Relaxed point defects in YVO4 (I41/a)

Each is one defect in a periodic cell, named by the atoms that it adds and removes. Nearby atoms may have rearranged, and its site needn't be the most stable one. Unless it was free, the lattice is the bulk crystal's, which may come from another functional.

One interstitial Na atom (NaO40V10Y10, charge -1), loosely relaxed in r2SCAN:
61
Lattice="7.5419 2.514 -5.6017 -2.514 7.5419 -5.6017 7.5419 2.514 5.6017" pbc="T T T"
O 4.256 7.552 -7.913
O 5.789 10.04 -7.896
V 5.016 8.8 -6.977
Y 7.594 6.3 -6.949
O 8.761 9.434 -6.292
O 1.262 8.043 -6.092
O 3.742 9.589 -6.102
O 6.272 8.02 -6.047
O 1.283 5.508 -5.152
O 3.746 7.067 -5.15
O 6.316 5.535 -5.071
O -1.288 7.036 -5.068
O 8.805 7.005 -4.971
O 11.311 10.587 -4.975
Na 10.056 8.798 -4.753
Y 2.502 3.733 -4.24
Y 7.538 3.771 -4.195
V 0.021 6.273 -4.228
V 5.008 6.297 -4.23
Y 2.52 8.84 -4.24
V 10.088 6.189 -4.093
Y 7.359 8.775 -4.133
V 10.026 11.407 -4.101
O 5.769 2.676 -3.278
O 9.309 4.865 -3.277
O -0.709 5.022 -3.252
O 4.193 5.077 -3.313
O 0.831 7.499 -3.313
O 5.735 7.549 -3.253
O 10.897 7.55 -3.274
O 9.213 10.053 -3.279
O 3.294 2.484 -2.36
O 1.758 4.849 -2.39
O 11.784 5.06 -2.362
O 3.268 7.721 -2.39
O 6.777 5.041 -2.296
O 8.315 7.529 -2.313
O 13.369 7.622 -2.255
O 6.742 9.975 -2.257
V 2.511 6.286 -1.725
V 2.511 1.235 -1.426
Y 10.097 3.714 -1.413
Y 4.988 3.825 -1.413
V 7.549 6.285 -1.378
V 12.566 6.308 -1.425
Y 10.057 8.799 -1.395
Y 4.977 8.783 -1.348
O 3.803 5.647 -0.696
O 1.254 2.002 -0.507
O 8.824 5.497 -0.504
O 13.821 5.535 -0.507
O 11.306 7.044 -0.484
O 6.297 7.064 -0.444
O 3.782 3.046 0.468
O 8.837 3.013 0.483
O 6.246 4.533 0.485
O 11.3 4.5 0.468
V 7.541 3.771 1.367
Y 5.208 6.313 1.471
O 6.802 2.526 2.296
O 8.276 5.019 2.295

One interstitial Na atom (NaO40V10Y10, atomic moments summing to 0.9 μB), loosely relaxed in r2SCAN:
61
Lattice="7.5419 2.514 -5.6017 -2.514 7.5419 -5.6017 7.5419 2.514 5.6017" pbc="T T T"
O 4.259 7.544 -7.934
O 5.773 10.042 -7.906
Y 7.586 6.303 -6.971
V 5.003 8.796 -6.996
O 8.697 9.434 -6.244
O 1.26 8.048 -6.083
O 6.245 8.018 -6.066
O 3.739 9.57 -6.106
O 1.278 5.523 -5.147
O 6.301 5.536 -5.081
O -1.275 7.035 -5.078
O 3.749 7.05 -5.145
O 8.807 6.977 -4.987
O 11.304 10.62 -4.989
Na 10.054 8.798 -4.754
Y 2.488 3.746 -4.219
Y 7.54 3.773 -4.192
V 0.018 6.273 -4.225
V 5.009 6.297 -4.225
Y 2.536 8.826 -4.218
Y 7.37 8.793 -4.186
V 10.08 6.191 -4.104
V 10.032 11.407 -4.106
O 5.753 2.659 -3.268
O 9.328 4.884 -3.268
O -0.719 5.024 -3.273
O 4.211 5.08 -3.304
O 0.813 7.495 -3.305
O 5.744 7.548 -3.273
O 10.864 7.522 -3.257
O 9.246 10.076 -3.261
O 1.758 4.823 -2.367
O 3.269 7.748 -2.366
O 3.274 2.476 -2.346
O 6.794 5.041 -2.306
O 11.81 5.065 -2.345
O 8.309 7.54 -2.33
O 13.343 7.601 -2.281
O 6.769 9.996 -2.282
V 2.513 6.285 -1.706
V 2.512 1.231 -1.414
Y 10.105 3.691 -1.395
Y 4.978 3.85 -1.395
V 7.562 6.288 -1.395
V 12.568 6.311 -1.413
Y 4.984 8.78 -1.37
Y 10.056 8.798 -1.386
O 3.869 5.648 -0.642
O 1.252 1.991 -0.504
O 8.827 5.516 -0.507
O 13.828 5.55 -0.505
O 11.307 7.035 -0.478
O 6.32 7.066 -0.463
O 3.769 3.036 0.486
O 8.829 3.026 0.476
O 6.254 4.519 0.479
O 11.315 4.507 0.487
V 7.542 3.772 1.368
Y 5.197 6.293 1.418
O 6.821 2.522 2.293
O 8.26 5.023 2.294

One interstitial Na atom (NaO112V28Y28, charge +1), relaxed in r2SCAN:
169
Lattice="0 -5.0279 -11.2035 -2.514 12.5698 -5.6017 12.5698 -2.514 5.6017" pbc="T T T"
V 0.023 6.31 -15.396
O -0.683 5.029 -14.452
O 1.804 4.999 -13.494
O -1.775 7.553 -13.504
Y -0.004 -1.263 -12.594
Y 0.032 3.776 -12.566
V 2.522 6.279 -12.581
O 3.779 0.509 -11.677
O 1.244 1.985 -11.689
O -1.241 5.544 -11.685
O 3.807 5.544 -11.682
O 1.233 7.016 -11.688
O 3.794 -1.984 -10.686
O 1.226 -0.535 -10.697
O -1.221 3.038 -10.69
O 3.8 3.045 -10.706
O 1.241 4.515 -10.695
O 6.28 4.508 -10.713
O -1.248 8.061 -10.705
O 8.791 3.043 -10.611
Na 7.541 1.256 -10.283
Y 0.006 -3.757 -9.793
Y 5.023 -3.782 -9.79
V 2.493 -1.282 -9.793
Y -0.01 1.253 -9.791
V 2.514 3.779 -9.792
Y -0.004 6.294 -9.794
Y 5.019 6.298 -9.792
V 7.555 -1.35 -9.732
Y 4.813 1.239 -9.74
V 7.529 3.86 -9.731
O 3.258 -4.989 -8.885
O 1.774 -2.555 -8.885
O 6.803 -2.618 -8.855
O 8.354 -0.052 -8.857
O 1.788 2.486 -8.903
O 6.731 2.56 -8.857
O 3.249 5.048 -8.881
O 8.283 5.132 -8.86
O 1.772 7.525 -8.882
O -1.764 10.078 -8.892
O 3.199 -0.002 -8.848
O 5.767 -5.026 -7.898
O 4.291 -2.528 -7.894
O 9.319 -2.537 -7.914
O 0.719 0.024 -7.897
O 5.768 0.02 -7.913
O 10.836 0.032 -7.88
O -0.73 2.504 -7.905
O 4.245 2.485 -7.884
O 9.317 2.488 -7.917
O 5.77 5.038 -7.921
O 0.735 5.052 -7.903
O -0.749 7.529 -7.906
O 4.288 7.522 -7.904
O 0.742 10.078 -7.899
V 10.061 -6.29 -6.99
Y 2.514 -3.771 -6.98
Y 7.548 -3.798 -6.974
V -0.005 -1.251 -6.984
V 5.03 -1.254 -6.987
V 10.061 -1.258 -7.007
Y 7.544 1.243 -6.97
Y 2.479 1.255 -6.959
V -0.004 3.781 -6.992
V 5.026 3.767 -7.007
V 10.056 3.765 -6.996
Y 2.516 6.289 -6.995
Y 7.535 6.315 -6.985
V 0.005 8.799 -7.004
V 5.021 8.808 -7.004
O 11.334 -7.036 -6.077
O 8.786 -5.561 -6.077
O 1.283 -1.987 -6.088
O 6.312 -1.992 -6.092
O 11.325 -1.996 -6.092
O 3.76 -0.514 -6.076
O 8.794 -0.529 -6.087
O 1.271 3.043 -6.081
O 6.291 3.015 -6.097
O 3.765 4.509 -6.093
O 8.773 4.504 -6.104
O 1.272 8.066 -6.09
O 6.295 8.079 -6.09
O -1.261 9.545 -6.074
O 3.744 9.538 -6.094
O 6.299 -4.51 -5.099
O 11.329 -4.509 -5.101
O 3.749 -3.036 -5.097
O 8.775 -3.04 -5.103
O 1.276 0.52 -5.09
O 6.312 0.515 -5.099
O 3.737 1.989 -5.091
O 8.787 1.98 -5.118
O 1.285 5.548 -5.102
O 6.292 5.532 -5.14
O -1.283 7.009 -5.106
O 3.754 7.024 -5.103
O 8.791 7.049 -5.137
O 1.289 10.59 -5.094
O -1.278 12.04 -5.086
V 5.024 -3.77 -4.189
V 10.054 -3.768 -4.194
Y 2.516 -1.256 -4.189
Y 7.544 -1.26 -4.193
V 5.022 1.247 -4.199
V 0.001 1.27 -4.191
V 10.064 1.259 -4.196
Y 7.535 3.737 -4.236
Y 2.519 3.767 -4.191
V 0.007 6.274 -4.198
V 5.029 6.267 -4.214
V 10.052 6.309 -4.212
Y 2.524 8.8 -4.197
Y 7.541 8.844 -4.232
O 9.31 -5.035 -3.281
O 5.763 -2.493 -3.288
O 10.783 -2.483 -3.295
O 4.29 -0.022 -3.279
O 9.323 -0.012 -3.292
O 0.74 2.541 -3.279
O 5.752 2.515 -3.287
O 10.783 2.552 -3.293
O -0.732 5.006 -3.288
O 4.276 5.01 -3.291
O 9.276 5.051 -3.304
O 5.802 7.523 -3.301
O 0.729 7.568 -3.302
O 4.308 10.016 -3.299
O 6.768 4.933 -2.423
O 8.313 7.641 -2.421
O 11.836 -5.028 -2.305
O 8.273 -2.484 -2.304
O 1.776 -0.026 -2.287
O 6.81 -0.018 -2.295
O 3.252 2.543 -2.285
O 8.275 2.535 -2.312
O 1.77 5.011 -2.301
O 3.255 7.555 -2.305
O 6.807 10.04 -2.303
V 7.541 6.287 -1.675
Y 5.035 -1.251 -1.395
Y 10.053 -1.242 -1.403
V 2.514 1.257 -1.391
V 7.54 1.265 -1.395
Y 5.032 3.766 -1.396
Y 10.047 3.777 -1.419
V 2.512 6.281 -1.402
Y 5.033 8.796 -1.417
Y 10.055 8.802 -1.393
O 8.787 5.614 -0.665
O 6.294 6.956 -0.664
O 11.284 -3.013 -0.492
O 3.787 0.525 -0.477
O 8.82 0.538 -0.49
O 1.242 1.992 -0.477
O 6.268 2.008 -0.477
O 11.285 2.003 -0.491
O 8.812 -1.968 0.483
O 6.263 -0.516 0.506
O 11.291 -0.514 0.501
O 8.806 3.031 0.491
O 6.293 4.496 0.593
V 7.541 -1.253 1.409
Y 10.065 1.243 1.406
Y 10.272 6.299 1.461
O 11.839 -2.511 2.323
O 8.285 0.012 2.32
O 10.793 0.018 3.309

One interstitial Na atom (NaO40V10Y10, charge +1), loosely relaxed in HSE06:
61
Lattice="7.5419 2.514 -5.6017 -2.514 7.5419 -5.6017 7.5419 2.514 5.6017" pbc="T T T"
O 4.291 7.53 -7.913
O 5.762 10.048 -7.896
Y 7.581 6.291 -6.966
V 5.021 8.793 -6.999
O 8.804 9.441 -6.284
O 1.254 8.072 -6.1
O 6.28 8.058 -6.071
O 3.749 9.544 -6.125
O 1.264 5.544 -5.136
O 6.311 5.562 -5.075
O -1.284 7.01 -5.072
O 3.761 7.027 -5.133
O 8.817 6.994 -4.991
O 11.294 10.603 -4.994
Na 10.055 8.799 -4.684
Y 2.493 3.739 -4.245
Y 7.539 3.773 -4.194
V 0.017 6.289 -4.221
V 5.01 6.281 -4.221
Y 2.531 8.833 -4.244
V 10.077 6.195 -4.126
Y 7.315 8.783 -4.126
V 10.034 11.4 -4.127
O 5.744 2.632 -3.279
O 9.338 4.909 -3.279
O -0.692 5.038 -3.261
O 4.246 5.043 -3.321
O 0.778 7.529 -3.321
O 5.715 7.534 -3.261
O 10.86 7.489 -3.257
O 9.247 10.109 -3.258
O 1.777 4.921 -2.416
O 3.248 7.649 -2.413
O 3.241 2.506 -2.33
O 6.806 5.036 -2.296
O 11.844 5.036 -2.329
O 8.276 7.554 -2.31
O 13.347 7.584 -2.261
O 6.762 10.014 -2.261
V 2.512 6.285 -1.673
V 2.507 1.248 -1.411
Y 10.073 3.734 -1.413
Y 5.012 3.807 -1.414
V 7.544 6.292 -1.397
V 12.573 6.295 -1.41
Y 4.988 8.79 -1.365
Y 10.056 8.797 -1.371
O 3.762 5.639 -0.684
O 1.257 1.993 -0.499
O 8.817 5.541 -0.526
O 13.825 5.55 -0.501
O 6.285 7.027 -0.467
O 11.312 7.012 -0.495
O 3.768 3.059 0.479
O 8.841 3.051 0.496
O 6.245 4.495 0.497
O 11.318 4.486 0.481
V 7.543 3.772 1.377
Y 5.25 6.304 1.476
O 6.839 2.503 2.275
O 8.242 5.041 2.279

One interstitial Na atom (NaO40V10Y10, atomic moments summing to 0.9 μB), loosely relaxed in HSE06:
61
Lattice="7.5419 2.514 -5.6017 -2.514 7.5419 -5.6017 7.5419 2.514 5.6017" pbc="T T T"
O 4.274 7.542 -7.922
O 5.763 10.038 -7.896
Y 7.586 6.3 -6.978
V 5.001 8.795 -6.997
O 8.686 9.436 -6.247
O 6.241 8.029 -6.073
O 1.255 8.056 -6.091
O 3.743 9.551 -6.111
O 1.278 5.537 -5.135
O 6.297 5.546 -5.068
O -1.271 7.025 -5.066
O 3.749 7.035 -5.133
O 8.814 6.961 -4.982
O 11.297 10.637 -4.985
Na 10.055 8.799 -4.769
Y 2.486 3.747 -4.217
Y 7.54 3.773 -4.189
V 0.018 6.274 -4.225
V 5.009 6.297 -4.226
Y 2.538 8.825 -4.217
Y 7.362 8.799 -4.187
V 10.077 6.189 -4.108
V 10.035 11.409 -4.108
O 5.74 2.654 -3.275
O 9.341 4.889 -3.276
O -0.706 5.02 -3.291
O 4.22 5.085 -3.309
O 0.804 7.488 -3.309
O 10.844 7.512 -3.265
O 5.731 7.551 -3.291
O 9.265 10.086 -3.267
O 1.764 4.814 -2.362
O 3.262 7.755 -2.361
O 3.258 2.472 -2.33
O 6.805 5.046 -2.296
O 11.824 5.07 -2.331
O 8.293 7.542 -2.319
O 13.33 7.598 -2.277
O 6.78 10 -2.279
V 2.513 6.285 -1.715
V 2.511 1.229 -1.411
Y 10.106 3.686 -1.391
Y 4.977 3.855 -1.39
V 7.565 6.29 -1.396
V 12.57 6.314 -1.411
Y 4.984 8.782 -1.376
Y 10.056 8.798 -1.387
O 3.879 5.646 -0.646
O 1.252 1.979 -0.515
O 8.824 5.534 -0.511
O 13.828 5.562 -0.516
O 11.312 7.027 -0.487
O 6.325 7.055 -0.47
O 3.762 3.044 0.501
O 8.827 3.037 0.488
O 6.256 4.508 0.489
O 11.321 4.499 0.502
V 7.541 3.772 1.369
Y 5.204 6.288 1.415
O 6.833 2.524 2.281
O 8.248 5.02 2.282
